Relaxed structures from a DFT study of interstitial H in amorphous In-Ga oxide (In:Ga = 3:1)

They can include metastable forms and reference structures, such as a clean host or a free molecule. Learned potentials proposed many of the starting structures, and made any amorphous part.

A periodic cell (Ga18HIn54O108, charge +1), relaxed in r2SCAN:
181
Lattice="13.3577 0 0 0 13.3577 0 0 0 13.3577" pbc="T T T"
O 2.173 13.321 0.035
O 8.76 2.336 0.115
In 0.986 8.69 0.121
Ga 11.695 10.375 0.12
O 0.164 10.595 0.178
In 13.258 4.656 0.26
O 8.314 8.791 0.448
O 11.567 5.927 0.526
O 11.718 8.554 0.49
O 6.481 6.026 0.682
O 2.786 10.078 0.711
O 11.72 3.121 0.917
Ga 11.506 13.234 0.918
O 10.67 11.561 1.024
O 3.541 2.448 1.057
In 10.069 4.42 1.06
Ga 4.349 9.18 1.27
O 13.228 0.009 1.43
In 1.332 1.631 1.384
In 1.398 11.84 1.401
O 6.504 3.059 1.58
In 6.521 11.919 1.567
O 1.351 4.504 1.71
O 4.875 13.127 1.722
O 1.172 7.626 1.821
In 2.692 6.102 1.884
O 9.356 6.269 1.975
In 8.194 1.919 2.067
O 4.205 7.582 2.142
O 10.403 0.615 2.232
In 11.417 7.181 2.247
Ga 8.389 9.058 2.219
O 5.483 10.236 2.185
Ga 4.821 3.056 2.295
O 7.747 13.352 2.529
O 9.473 3.384 2.848
O 4.366 4.798 2.776
In 5.878 6.378 2.787
O 8.029 10.764 2.757
O 2.221 0.26 2.875
In 11.437 2.315 2.908
In 9.67 12.096 2.962
O 0.154 2.302 3.157
O 9.872 8.518 3.207
O 0.842 10.754 3.186
O 7.145 8.098 3.313
O 12.075 5.389 3.393
In 1.091 8.679 3.526
In 4.18 0.181 3.644
In 0.578 4.326 3.68
O 4.915 2.127 3.917
O 11.152 10.991 3.85
O 1.916 5.983 4.005
O 12.479 8.083 3.962
In 8.775 6.85 4.109
In 6.302 10.145 4.116
O 7.391 5.317 4.218
Ga 12.883 11.385 4.322
Ga 7.285 0.095 4.382
O 5.799 12.379 4.433
O 7.534 1.933 4.536
In 1.273 1.004 4.621
O 12.888 13.165 4.551
O 2.109 3.139 4.804
In 3.463 4.839 4.782
O 4.367 9.939 4.844
O 10.781 2.265 4.887
O 4.859 6.573 4.89
O 8.791 12.592 4.901
In 9.013 3.462 5.028
In 10.918 9.256 5
In 12.325 6.344 5.281
O 1.963 8.666 5.3
O 10.402 7.204 5.544
Ga 6.049 2.598 5.555
O 3.102 13.291 5.576
In 3.888 8.13 5.825
O 7.551 10.128 5.779
O 12.747 10.321 5.903
In 11.692 0.772 5.953
O 4.899 3.991 6.02
O 13.099 4.52 5.963
In 6.346 5.654 6.166
In 3.901 11.359 6.188
O 10.126 4.671 6.378
O 7.805 7.176 6.425
Ga 8.875 11.482 6.359
O 0.39 1.444 6.509
O 7.45 3.78 6.569
O 5.753 1.192 6.711
O 10.046 10.084 6.719
In 1.38 3.297 6.802
O 10.52 12.695 6.91
Ga 7.174 8.847 7.039
In 0.913 9.308 6.967
O 2.465 5.147 7.064
O 13.288 7.3 7.059
O 5.342 8.853 7.225
In 9.513 6.362 7.391
O 2.273 10.821 7.414
In 3.769 0.779 7.472
In 11.694 3.851 7.456
O 11.213 1.863 7.743
Ga 1.547 6.551 7.736
O 2.722 7.953 7.727
O 5.004 12.296 7.656
In 11.59 11.079 7.812
O 3.012 2.588 7.933
O 7.912 12.097 7.894
Ga 6.727 0.236 8.012
O 5.251 6.116 7.96
In 4.191 4.33 8.124
O 13.248 12.451 8.075
O 8.139 1.483 8.284
O 0.125 3.216 8.522
In 9.813 0.386 8.632
O 10.298 7.752 8.674
O 7.819 9.045 8.738
Ga 1.473 11.807 8.738
In 13.059 1.092 8.756
In 7.685 3.494 8.777
O 12.93 9.659 8.768
O 5.646 3.253 9.049
In 4.539 7.959 8.956
O 11.704 5.274 9.108
In 12.29 7.474 9.123
O 2.768 13.095 9.135
O 8.765 5.299 9.226
Ga 8.339 10.731 9.374
O 10.036 11.533 9.428
O 0.881 6.5 9.478
O 5.93 0.296 9.745
In 4.769 11.755 9.656
O 11.447 0.321 9.887
O 4.198 9.798 9.934
In 0.311 4.499 10.082
In 8.803 7.642 10.146
O 6.798 11.058 10.425
O 1.123 11.34 10.529
O 0.513 1.303 10.672
O 4.149 6.869 10.655
Ga 13.094 10.114 10.682
In 5.461 2.223 10.809
In 10.319 4.794 10.799
O 10.469 2.723 10.928
O 7.623 2.833 10.945
O 2.206 4.558 10.878
O 12.43 8.415 11.039
O 8.962 9.627 11.039
Ga 10.766 12.55 11.13
In 2.116 0.103 11.221
O 8.994 0.081 11.158
In 2.162 6.647 11.344
H 9.85 9.902 11.329
In 7.022 12.853 11.537
O 3.533 1.748 11.587
O 10.254 6.796 11.56
O 7.216 7.452 11.564
O 1.883 8.739 11.629
O 11.552 10.912 11.645
O 3.954 12.132 11.632
Ga 9.066 1.874 11.709
O 12.38 4.28 11.672
In 3.44 10.075 11.874
In 12.381 2.11 11.964
O 5.214 4.107 12.093
In 7.028 9.562 12.219
In 5.206 6.429 12.384
O 6.112 1.059 12.538
Ga 11.881 7.24 12.452
O 11.306 0.409 12.555
In 3.034 3.637 12.577
O 0.371 6.62 12.616
O 8.851 4.854 12.723
O 5.046 8.902 12.868
O 0.918 2.773 13.04
In 7.049 3.702 13.008
O 7.14 11.466 13.069
O 3.241 5.84 13.171
In 4.217 0.58 13.326
In 8.388 6.783 13.354

A periodic cell (Ga18HIn54O108, charge +1), relaxed in r2SCAN:
181
Lattice="13.3577 0 0 0 13.3577 0 0 0 13.3577" pbc="T T T"
In 8.372 6.786 0.005
O 2.17 13.319 0.022
O 8.765 2.348 0.126
In 0.916 8.733 0.138
Ga 11.615 10.395 0.126
O 0.109 10.648 0.062
In 13.255 4.674 0.263
O 11.572 5.946 0.508
O 11.778 8.564 0.511
O 8.326 8.798 0.451
O 2.751 10.034 0.64
O 6.471 6.032 0.684
O 11.726 3.137 0.922
Ga 11.472 13.262 0.965
O 3.547 2.459 1.051
In 10.069 4.424 1.059
O 10.754 11.569 1.229
Ga 4.341 9.186 1.254
O 13.214 0.07 1.404
In 1.342 1.655 1.385
In 1.314 11.864 1.359
O 6.517 3.064 1.583
In 6.525 11.928 1.564
O 1.353 4.519 1.704
O 4.883 13.144 1.712
O 1.184 7.639 1.806
In 2.696 6.114 1.879
O 9.359 6.271 1.972
In 8.212 1.92 2.086
O 4.209 7.59 2.128
In 11.416 7.179 2.248
Ga 8.409 9.072 2.222
O 5.456 10.258 2.172
O 10.37 0.662 2.275
Ga 4.832 3.07 2.287
O 7.729 0 2.557
O 4.359 4.807 2.768
In 5.877 6.385 2.787
O 8.022 10.773 2.76
O 2.212 0.267 2.861
In 11.444 2.346 2.932
O 9.484 3.404 2.87
In 9.657 12.121 3.026
O 0.761 10.736 3.124
O 0.159 2.313 3.159
O 9.881 8.519 3.213
O 7.147 8.114 3.302
O 12.073 5.37 3.384
In 1.064 8.67 3.521
In 4.175 0.203 3.622
In 0.589 4.329 3.681
O 4.921 2.142 3.909
O 1.914 5.989 3.998
O 12.468 8.061 3.972
O 11.089 11.014 3.99
In 8.767 6.851 4.102
In 6.323 10.138 4.101
O 7.356 5.344 4.199
Ga 12.856 11.369 4.335
Ga 7.26 0.1 4.411
O 5.772 12.381 4.448
O 7.539 1.942 4.53
O 12.892 13.154 4.534
In 1.27 1 4.615
O 2.117 3.139 4.805
In 3.46 4.842 4.779
O 4.393 9.935 4.826
O 10.803 2.251 4.92
O 4.85 6.576 4.885
O 8.766 12.61 4.946
In 10.917 9.23 5.046
In 9.035 3.434 5.051
In 12.303 6.307 5.284
O 1.991 8.672 5.261
Ga 6.057 2.618 5.541
O 10.386 7.18 5.546
O 3.114 13.317 5.557
In 3.904 8.143 5.815
O 7.586 10.118 5.769
O 12.767 10.298 5.913
In 11.707 0.734 5.971
O 4.902 4.001 6.018
O 13.094 4.481 5.954
In 3.958 11.394 6.139
In 6.338 5.664 6.162
O 10.142 4.66 6.383
O 7.8 7.172 6.427
Ga 8.917 11.473 6.385
O 0.396 1.42 6.509
O 7.458 3.794 6.558
O 5.774 1.205 6.691
In 1.379 3.276 6.803
O 10.066 10.052 6.779
In 0.962 9.303 6.928
O 10.548 12.654 6.926
O 13.284 7.259 7.027
Ga 7.182 8.851 7.033
O 2.456 5.138 7.061
O 5.347 8.868 7.22
O 2.312 10.854 7.347
In 3.791 0.801 7.449
In 9.493 6.338 7.399
In 11.697 3.809 7.454
O 5.025 12.316 7.64
Ga 1.54 6.545 7.722
O 2.716 7.954 7.71
O 11.215 1.822 7.772
O 3.021 2.597 7.933
In 11.61 11.036 7.897
O 7.91 12.096 7.892
Ga 6.737 0.24 8
O 5.234 6.133 7.962
In 4.19 4.338 8.117
O 13.244 12.433 8.085
O 8.158 1.478 8.27
O 0.125 3.182 8.528
In 9.804 0.329 8.655
O 10.289 7.743 8.663
O 7.796 9.032 8.742
O 13.113 9.558 8.732
Ga 1.516 11.838 8.67
In 13.022 1.062 8.804
In 7.699 3.479 8.773
In 4.533 7.979 8.944
O 5.656 3.274 9.042
O 11.714 5.253 9.1
In 12.272 7.438 9.088
O 2.785 13.133 9.108
O 8.779 5.273 9.221
Ga 8.323 10.717 9.383
O 10.019 11.508 9.393
O 0.883 6.505 9.476
In 4.765 11.77 9.632
O 5.92 0.323 9.727
O 11.427 0.263 9.941
O 4.141 9.821 9.911
In 0.311 4.483 10.071
In 8.82 7.685 10.166
O 6.76 11.078 10.405
O 1.236 11.332 10.465
Ga 0.324 9.734 10.579
O 0.496 1.29 10.704
O 4.111 6.95 10.681
In 5.46 2.238 10.797
In 10.32 4.797 10.799
O 10.483 2.73 10.948
O 7.627 2.847 10.949
O 2.211 4.557 10.864
O 12.403 8.451 10.999
O 8.911 9.647 11.043
O 8.952 0.109 11.129
In 2.13 0.111 11.203
Ga 10.691 12.541 11.211
In 2.148 6.634 11.345
H 9.78 10.049 11.403
O 10.267 6.805 11.546
O 1.77 8.831 11.522
In 6.992 12.866 11.525
O 3.531 1.762 11.579
O 7.208 7.439 11.571
O 3.979 12.16 11.624
Ga 9.068 1.883 11.716
O 12.396 4.298 11.676
O 11.01 10.872 11.839
In 3.455 10.107 11.867
In 12.371 2.112 12.008
O 5.213 4.127 12.088
In 7.041 9.575 12.216
In 5.214 6.427 12.368
Ga 11.877 7.274 12.436
O 6.106 1.086 12.531
O 11.242 0.445 12.607
In 3.032 3.642 12.573
O 0.389 6.68 12.612
O 8.853 4.865 12.723
O 5.041 8.932 12.848
O 0.926 2.793 13.04
In 7.051 3.697 13.006
O 7.136 11.485 13.06
O 3.233 5.862 13.155
In 4.215 0.588 13.318

A periodic cell (Ga18HIn54O108, charge +1), relaxed in HSE06:
181
Lattice="13.3577 0 0 0 13.3577 0 0 0 13.3577" pbc="T T T"
In 8.315 6.788 0.042
O 0.1 10.61 0.045
O 2.197 13.298 0.022
O 8.743 2.344 0.142
In 0.921 8.719 0.119
Ga 11.606 10.379 0.104
In 13.229 4.659 0.266
O 11.567 5.947 0.515
O 11.747 8.554 0.495
O 8.317 8.794 0.47
O 2.752 10.05 0.615
O 6.419 6.099 0.701
O 11.697 3.167 0.958
Ga 11.508 13.237 0.972
O 3.548 2.481 1.051
In 10.054 4.441 1.087
O 10.763 11.557 1.21
Ga 4.344 9.215 1.251
In 1.329 11.809 1.312
O 13.252 0.008 1.415
In 1.334 1.607 1.388
O 6.502 3.086 1.571
In 6.524 11.942 1.572
O 1.334 4.563 1.681
O 4.904 13.176 1.716
O 1.211 7.681 1.805
In 2.685 6.135 1.88
O 9.358 6.275 1.995
In 8.18 1.952 2.095
O 4.19 7.621 2.125
In 11.401 7.177 2.245
Ga 8.401 9.09 2.235
O 5.434 10.293 2.197
O 10.426 0.634 2.283
Ga 4.824 3.105 2.291
O 7.759 0.018 2.531
O 4.341 4.832 2.775
In 5.84 6.436 2.807
O 8.022 10.795 2.752
O 2.246 0.319 2.881
In 11.435 2.341 2.93
O 9.469 3.392 2.902
In 9.681 12.114 3.009
O 0.152 2.317 3.142
O 0.78 10.727 3.106
O 9.871 8.52 3.216
O 7.137 8.156 3.312
O 12.084 5.376 3.389
In 1.051 8.669 3.529
In 4.197 0.228 3.625
In 0.591 4.333 3.649
O 4.94 2.159 3.9
O 1.901 5.986 3.983
O 12.461 8.048 3.964
O 11.111 10.999 3.957
In 8.748 6.861 4.095
In 6.318 10.168 4.114
O 7.277 5.434 4.173
Ga 12.87 11.363 4.31
Ga 7.293 0.088 4.379
O 5.794 12.404 4.417
O 7.548 1.921 4.545
In 1.277 1.021 4.604
O 12.933 13.135 4.558
O 2.099 3.168 4.797
In 3.442 4.862 4.78
O 10.821 2.204 4.915
O 4.803 6.595 4.91
O 4.414 9.963 4.888
O 8.778 12.578 4.923
In 10.924 9.225 5.026
In 9.073 3.354 5.099
In 12.284 6.294 5.281
O 1.992 8.685 5.258
Ga 6.06 2.614 5.54
O 10.37 7.165 5.533
O 3.133 13.331 5.556
In 3.901 8.17 5.837
O 7.575 10.104 5.779
O 12.77 10.289 5.887
In 11.753 0.72 5.978
O 4.904 4.01 5.991
O 13.086 4.492 5.976
In 6.319 5.675 6.144
In 3.896 11.416 6.153
O 10.153 4.63 6.387
Ga 8.905 11.459 6.372
O 0.417 1.43 6.49
O 7.457 3.788 6.524
O 7.794 7.147 6.463
O 5.766 1.221 6.72
O 10.083 10.06 6.747
In 1.377 3.283 6.796
In 0.942 9.293 6.915
O 10.554 12.663 6.906
O 13.287 7.251 7.023
O 2.454 5.132 7.065
Ga 7.191 8.836 7.051
O 5.365 8.812 7.248
O 2.267 10.854 7.342
In 9.474 6.293 7.398
In 3.785 0.798 7.458
In 11.716 3.806 7.463
O 4.989 12.313 7.646
Ga 1.542 6.541 7.716
O 2.716 7.949 7.709
O 11.243 1.821 7.762
O 3.032 2.601 7.899
In 11.604 11.04 7.871
O 7.901 12.1 7.87
Ga 6.738 0.245 8.006
O 5.235 6.1 7.97
In 4.212 4.311 8.075
O 13.213 12.446 8.093
O 8.173 1.466 8.283
O 0.145 3.165 8.539
In 9.825 0.325 8.622
O 10.286 7.673 8.665
O 7.846 9.054 8.74
O 13.09 9.547 8.706
Ga 1.488 11.847 8.666
In 13.02 1.063 8.825
In 7.689 3.45 8.768
In 4.524 7.942 8.95
O 5.657 3.271 9.06
O 11.746 5.234 9.1
In 12.276 7.42 9.074
O 2.739 13.154 9.086
O 8.822 5.165 9.185
Ga 8.326 10.745 9.375
O 10.018 11.532 9.364
O 0.892 6.492 9.471
In 4.788 11.744 9.626
O 5.923 0.315 9.726
O 11.399 0.304 9.949
O 4.173 9.797 9.903
In 0.323 4.48 10.063
In 8.873 7.752 10.199
O 6.772 11.096 10.402
O 1.215 11.308 10.439
Ga 0.33 9.708 10.55
O 0.499 1.249 10.716
O 4.107 6.948 10.706
In 5.455 2.229 10.801
In 10.339 4.787 10.764
O 2.182 4.556 10.916
O 10.483 2.746 11.009
O 7.618 2.83 10.964
O 12.411 8.433 10.977
O 8.921 9.693 11.058
In 2.158 0.107 11.193
O 8.955 0.106 11.194
Ga 10.697 12.575 11.228
In 2.142 6.623 11.357
H 9.788 10.108 11.41
O 10.3 6.767 11.507
O 1.778 8.82 11.513
In 6.995 12.865 11.532
O 3.531 1.77 11.592
O 7.251 7.468 11.57
O 3.945 12.139 11.568
Ga 9.063 1.887 11.736
O 12.425 4.278 11.671
In 3.466 10.09 11.844
O 11.005 10.895 11.828
In 12.39 2.106 11.999
O 5.218 4.128 12.105
In 7.05 9.578 12.23
In 5.19 6.394 12.38
Ga 11.877 7.262 12.432
O 6.082 1.069 12.517
O 11.298 0.444 12.622
In 3.019 3.639 12.596
O 0.384 6.691 12.617
O 8.817 4.885 12.784
O 5.048 8.974 12.852
In 7.053 3.68 12.994
O 0.903 2.762 13.077
O 7.088 11.485 13.063
O 3.227 5.858 13.164
In 4.212 0.621 13.343

A periodic cell (Ga18HIn54O108, charge +1), relaxed in r2SCAN:
181
Lattice="13.3577 0 0 0 13.3577 0 0 0 13.3577" pbc="T T T"
Ga 11.644 10.285 0.08
O 2.207 13.315 0.11
In 0.027 4.67 0.153
In 1.012 8.682 0.152
O 11.623 5.861 0.416
O 11.554 8.451 0.399
In 8.004 6.761 0.55
O 8.162 8.785 0.64
O 0.061 10.461 0.587
O 11.818 3.094 0.71
O 2.765 10.043 0.686
In 10.105 4.432 0.79
Ga 11.523 13.154 0.804
O 6.153 5.989 0.961
O 10.629 11.531 0.976
O 3.7 2.446 1.102
Ga 4.335 9.203 1.313
O 13.22 0.088 1.358
In 1.405 1.69 1.434
O 6.619 3.042 1.507
In 1.355 11.876 1.457
In 6.545 11.891 1.483
In 8.322 1.798 1.716
O 1.319 4.5 1.743
O 4.906 13.115 1.758
O 1.145 7.623 1.862
In 2.661 6.103 1.974
O 9.396 6.169 2.049
O 10.399 0.634 2.088
In 11.354 7.186 2.202
O 5.466 10.276 2.217
Ga 4.961 3.146 2.324
O 4.092 7.663 2.276
Ga 8.327 9.095 2.4
O 7.741 0.031 2.481
O 9.49 3.322 2.587
In 11.435 2.333 2.789
O 8.002 10.834 2.811
O 2.222 0.386 2.948
O 4.311 4.806 2.882
In 9.687 12.109 2.92
In 5.741 6.468 3.031
O 0.115 2.367 3.134
O 9.813 8.487 3.311
O 0.968 10.909 3.328
O 12.068 5.537 3.394
O 7.092 8.15 3.49
In 1.059 8.81 3.489
In 4.201 0.319 3.661
In 0.501 4.388 3.704
O 11.203 11.056 3.816
O 12.448 8.228 3.91
O 4.904 2.268 3.974
O 1.896 5.957 4.064
O 7.287 5.375 4.209
In 6.246 10.278 4.17
Ga 7.335 0.181 4.353
In 8.761 6.886 4.402
Ga 12.909 11.474 4.374
O 5.802 12.52 4.496
O 12.859 13.269 4.521
In 8.668 3.675 4.591
In 1.236 1.117 4.704
O 7.445 1.985 4.698
O 10.767 2.463 4.827
In 3.388 4.796 4.901
O 4.316 10.068 4.905
O 8.868 12.68 4.855
O 1.977 3.158 4.98
O 4.778 6.594 5.046
In 10.914 9.373 5.032
In 12.344 6.551 5.275
O 1.897 8.669 5.287
O 3.055 0.124 5.655
Ga 5.952 2.726 5.705
O 10.464 7.413 5.731
In 11.525 0.803 5.837
O 12.983 4.594 5.817
O 9.719 4.998 5.761
In 3.817 8.24 5.848
O 7.513 10.263 5.807
O 12.759 10.422 5.943
In 3.898 11.553 6.202
O 4.704 4.028 6.261
In 6.199 5.752 6.415
Ga 8.861 11.576 6.388
O 0.155 1.602 6.524
O 7.75 7.266 6.468
In 11.21 3.794 6.617
O 7.27 3.917 6.612
O 5.564 1.343 6.838
O 10.045 10.187 6.759
In 1.091 3.456 6.93
O 10.564 12.73 6.926
In 0.935 9.375 6.992
O 13.236 7.417 7.063
Ga 7.145 8.985 7.085
O 2.307 5.172 7.206
O 5.312 8.815 7.245
O 2.288 10.921 7.392
In 9.503 6.455 7.485
In 3.648 0.979 7.573
O 10.975 1.998 7.619
O 5.028 12.379 7.693
Ga 1.396 6.601 7.829
O 2.626 7.982 7.764
O 8.012 12.495 7.76
In 11.669 11.17 7.856
Ga 6.633 0.335 8.003
O 13.304 12.576 8.022
O 11.224 5.327 8.143
O 5.12 6.136 8.223
O 2.619 2.648 8.3
O 7.97 1.687 8.372
In 9.596 0.466 8.513
In 3.93 4.443 8.503
In 12.806 1.178 8.64
O 7.704 9.428 8.734
Ga 1.493 11.921 8.709
O 13.223 3.31 8.758
In 7.477 3.651 8.778
O 10.213 7.993 8.764
O 13.066 9.73 8.813
In 4.424 8.028 8.993
O 5.451 3.21 9.112
O 8.416 5.506 9.1
In 12.2 7.616 9.159
O 2.828 13.169 9.174
O 0.629 6.466 9.502
Ga 9.373 9.505 9.497
O 10.265 11.12 9.552
O 11.301 0.203 9.658
H 7.019 10.393 9.677
In 4.686 11.814 9.669
O 5.974 0.238 9.814
O 4.007 9.885 9.862
In 11.623 4.453 9.976
In 1.388 3.121 10.223
O 6.615 10.844 10.508
O 1.173 11.513 10.506
O 0.523 1.257 10.639
O 2.752 4.576 10.571
In 5.508 2.138 10.85
In 8.819 6.665 10.813
O 3.894 7.19 10.833
Ga 13.352 10.055 10.767
O 10.708 2.798 10.905
O 7.626 2.935 10.925
O 9.037 0.146 11.008
O 10.942 6.24 10.972
Ga 10.845 12.421 11.001
O 12.339 8.499 11.068
In 1.948 6.571 11.17
O 8.961 8.79 11.168
In 2.116 13.314 11.308
O 13.093 4.065 11.416
Ga 9.163 1.991 11.462
O 1.593 9.005 11.541
In 7.145 12.738 11.451
O 3.504 1.764 11.575
O 11.908 11.052 11.739
O 3.95 12.109 11.697
O 6.978 7.176 11.859
In 3.45 9.999 11.864
In 12.404 2.105 12.113
O 5.255 4.149 12.103
In 7.146 9.392 12.177
Ga 11.914 7.164 12.331
O 11.327 0.358 12.441
O 6.181 0.947 12.534
In 5.051 6.504 12.473
O 0.435 6.662 12.618
In 3.246 3.678 12.716
O 8.723 5.216 12.69
In 7.104 3.807 12.929
O 5.032 8.906 12.919
O 1.187 2.781 13.026
O 7.26 11.388 13.015
O 3.128 5.79 13.198
In 4.267 0.546 13.341
O 8.931 2.543 13.255

A periodic cell (Ga18HIn54O108, charge +1), relaxed in HSE06:
181
Lattice="13.3577 0 0 0 13.3577 0 0 0 13.3577" pbc="T T T"
In 4.265 0.564 0.003
In 1.036 8.666 0.137
Ga 11.629 10.259 0.055
O 2.222 13.294 0.111
In 0.038 4.66 0.155
O 11.649 5.844 0.406
O 11.524 8.432 0.402
O 0.059 10.431 0.506
In 7.99 6.743 0.553
O 11.812 3.092 0.699
O 8.139 8.762 0.659
O 2.768 10.053 0.686
In 10.113 4.432 0.755
Ga 11.547 13.133 0.791
O 6.138 6.027 0.983
O 10.651 11.518 0.973
O 3.733 2.458 1.095
Ga 4.338 9.216 1.322
O 13.245 0.034 1.363
In 1.391 1.641 1.433
In 1.353 11.813 1.396
O 6.646 3.049 1.491
In 6.547 11.898 1.497
In 8.343 1.799 1.684
O 1.305 4.553 1.747
O 4.922 13.128 1.759
O 1.187 7.652 1.858
In 2.672 6.113 1.978
O 9.417 6.14 1.974
O 10.43 0.618 2.075
In 11.322 7.157 2.197
O 5.457 10.296 2.241
Ga 4.989 3.159 2.315
O 4.097 7.674 2.282
Ga 8.306 9.087 2.414
O 7.759 0.054 2.467
O 9.503 3.308 2.568
In 11.442 2.326 2.772
O 8.009 10.838 2.8
O 4.33 4.811 2.887
In 9.698 12.104 2.904
O 2.261 0.445 2.971
In 5.739 6.488 3.043
O 0.117 2.378 3.11
O 9.783 8.449 3.328
O 0.942 10.884 3.273
O 12.077 5.547 3.402
O 7.074 8.17 3.52
In 1.037 8.798 3.495
In 4.228 0.348 3.659
In 0.503 4.398 3.697
O 11.203 11.049 3.806
O 12.434 8.212 3.91
O 4.948 2.281 3.968
O 1.917 5.943 4.065
O 7.316 5.403 4.186
In 6.241 10.33 4.183
Ga 7.364 0.222 4.337
Ga 12.913 11.469 4.346
In 8.666 3.717 4.524
In 8.709 6.941 4.487
O 5.832 12.562 4.47
O 12.907 13.257 4.528
In 1.254 1.136 4.698
O 7.474 2.017 4.747
O 10.806 2.447 4.803
O 8.868 12.671 4.823
In 3.399 4.777 4.878
O 1.961 3.173 4.983
In 10.924 9.364 5.014
O 4.345 10.096 4.968
O 4.783 6.596 5.063
In 12.314 6.541 5.28
O 1.915 8.708 5.271
O 3.069 0.132 5.665
Ga 5.968 2.746 5.744
O 10.451 7.408 5.749
In 11.578 0.806 5.818
O 12.967 4.595 5.819
O 9.696 4.976 5.762
In 3.822 8.248 5.841
O 7.503 10.258 5.811
O 12.768 10.419 5.921
In 3.849 11.569 6.229
O 4.682 4.03 6.261
Ga 8.857 11.575 6.355
O 0.182 1.591 6.527
In 6.158 5.775 6.471
O 7.745 7.256 6.51
In 11.191 3.784 6.586
O 7.227 3.965 6.661
O 10.058 10.205 6.711
O 5.558 1.364 6.875
In 1.075 3.455 6.929
O 10.587 12.741 6.883
In 0.926 9.372 6.975
O 13.234 7.418 7.051
Ga 7.134 8.991 7.1
O 2.277 5.154 7.252
O 5.317 8.747 7.257
O 2.249 10.928 7.401
In 9.509 6.435 7.516
In 3.64 0.976 7.578
O 10.995 1.994 7.581
O 2.619 7.979 7.742
O 5.014 12.379 7.699
O 8.026 12.541 7.702
Ga 1.385 6.605 7.826
In 11.657 11.17 7.832
Ga 6.635 0.345 8.016
O 11.182 5.262 8.147
O 13.269 12.583 8.052
O 2.617 2.64 8.296
O 5.078 6.116 8.259
In 9.607 0.498 8.42
O 7.972 1.701 8.402
In 3.914 4.415 8.501
In 12.786 1.18 8.652
O 7.721 9.463 8.723
Ga 1.465 11.93 8.718
O 13.22 3.293 8.763
In 7.459 3.659 8.801
O 10.24 7.995 8.754
O 13.064 9.739 8.808
In 4.388 8.011 8.998
O 8.398 5.515 9.126
O 5.444 3.221 9.153
In 12.22 7.669 9.173
O 2.816 13.165 9.164
O 0.625 6.5 9.502
Ga 9.379 9.495 9.497
O 10.277 11.107 9.526
O 11.241 0.242 9.647
H 7.028 10.399 9.699
In 4.687 11.806 9.668
O 5.985 0.218 9.82
O 4.035 9.873 9.862
In 11.618 4.459 9.989
In 1.375 3.116 10.213
O 6.621 10.838 10.526
O 1.151 11.535 10.511
O 0.531 1.26 10.646
O 2.73 4.556 10.59
In 8.806 6.651 10.838
O 3.879 7.184 10.849
Ga 13.348 10.075 10.783
In 5.504 2.111 10.853
O 10.706 2.806 10.914
O 7.623 2.906 10.93
O 10.936 6.243 10.982
Ga 10.822 12.432 10.982
O 9.039 0.116 11.094
O 12.355 8.507 11.088
In 1.948 6.547 11.165
O 8.937 8.769 11.153
In 2.127 13.314 11.305
O 13.095 4.055 11.418
Ga 9.17 1.971 11.453
O 1.605 9.028 11.543
In 7.143 12.721 11.47
O 3.513 1.753 11.592
O 11.864 11.047 11.72
O 3.93 12.092 11.668
O 6.966 7.173 11.877
In 3.463 9.991 11.855
In 12.401 2.113 12.11
O 5.261 4.148 12.12
In 7.143 9.382 12.197
Ga 11.922 7.157 12.337
O 11.383 0.35 12.433
O 6.163 0.925 12.524
In 5.048 6.487 12.481
O 0.452 6.661 12.611
In 3.253 3.671 12.725
O 8.702 5.206 12.677
In 7.112 3.783 12.905
O 5.026 8.926 12.927
O 7.231 11.376 13.031
O 1.193 2.776 13.062
O 8.942 2.542 13.241
O 3.144 5.772 13.21
